Relaxed crystal structures

ZrCo3B2 (R-3m), relaxed in r2SCAN:
{"group": "R-3m", "cell": {"a": 8.343, "c": 8.998}, "sites": [["Zr", "3a", 0, 0, 0], ["Zr", "6c", 0, 0, 0.3298], ["Co", "9d", 0.5, 0, 0.5], ["Co", "18h", 0.1659, 0.8341, 0.5274], ["B", "18f", 0.3746, 0, 0]]}

ZrNb2B6 (P6/mmm), relaxed in r2SCAN:
{"group": "P6/mmm", "cell": {"a": 3.128, "c": 10.154}, "sites": [["Zr", "1a", 0, 0, 0], ["Nb", "2e", 0, 0, 0.3401], ["B", "4h", "1/3", "2/3", 0.1745], ["B", "2d", "1/3", "2/3", 0.5]]}

ZrV2B6 (P6/mmm), relaxed in r2SCAN:
{"group": "P6/mmm", "cell": {"a": 3.049, "c": 9.577}, "sites": [["Zr", "1a", 0, 0, 0], ["V", "2e", 0, 0, 0.3462], ["B", "4h", "1/3", "2/3", 0.1887], ["B", "2d", "1/3", "2/3", 0.5]]}

ZrCr2B6 (P6/mmm), relaxed in r2SCAN:
{"group": "P6/mmm", "cell": {"a": 3.072, "c": 9.521}, "sites": [["Zr", "1a", 0, 0, 0], ["Cr", "2e", 0, 0, 0.3458], ["B", "4h", "1/3", "2/3", 0.1895], ["B", "2d", "1/3", "2/3", 0.5]]}

ZrCr2B6 (P6/mmm), no spin, relaxed in r2SCAN:
{"group": "P6/mmm", "cell": {"a": 3.05, "c": 9.301}, "sites": [["Zr", "1a", 0, 0, 0], ["Cr", "2e", 0, 0, 0.3535], ["B", "4h", "1/3", "2/3", 0.1914], ["B", "2d", "1/3", "2/3", 0.5]]}

Zr2Mo3B14 (P-6m2), relaxed in r2SCAN:
{"group": "P-6m2", "cell": {"a": 3.047, "c": 21.278}, "sites": [["Mo", "1c", "1/3", "2/3", 0], ["B", "2g", 0, 0, 0.0704], ["B", "2h", "1/3", "2/3", 0.1039], ["B", "2g", 0, 0, 0.1514], ["B", "2h", "1/3", "2/3", 0.1846], ["Mo", "2g", 0, 0, 0.2552], ["B", "2h", "1/3", "2/3", 0.3295], ["B", "2i", "2/3", "1/3", 0.3313], ["Zr", "2g", 0, 0, 0.4146], ["B", "1d", "1/3", "2/3", 0.5], ["B", "1f", "2/3", "1/3", 0.5]]}

Zr2Cr3B14 (P-6m2), relaxed in r2SCAN:
{"group": "P-6m2", "cell": {"a": 3.004, "c": 20.507}, "sites": [["Cr", "1c", "1/3", "2/3", 0], ["B", "2g", 0, 0, 0.0659], ["B", "2h", "1/3", "2/3", 0.1007], ["B", "2g", 0, 0, 0.1501], ["B", "2h", "1/3", "2/3", 0.1842], ["Cr", "2g", 0, 0, 0.2516], ["B", "2h", "1/3", "2/3", 0.322], ["B", "2i", "2/3", "1/3", 0.322], ["Zr", "2g", 0, 0, 0.4108], ["B", "1d", "1/3", "2/3", 0.5], ["B", "1f", "2/3", "1/3", 0.5]]}

ZrCrB8 (Pmmm), relaxed in r2SCAN:
{"group": "Pmmm", "cell": {"a": 5.737, "b": 5.435, "c": 3.021}, "sites": [["Zr", "1a", 0, 0, 0], ["Cr", "1h", 0.5, 0.5, 0.5], ["B", "4y", 0.2814, 0.3349, 0], ["B", "4z", 0.3165, 0.1654, 0.5]]}

TiCrB8 (Pmmm), relaxed in r2SCAN:
{"group": "Pmmm", "cell": {"a": 4.922, "b": 5.565, "c": 2.929}, "sites": [["Ti", "1a", 0, 0, 0], ["Cr", "1h", 0.5, 0.5, 0.5], ["B", "4y", 0.1997, 0.3429, 0], ["B", "4z", 0.3133, 0.1631, 0.5]]}
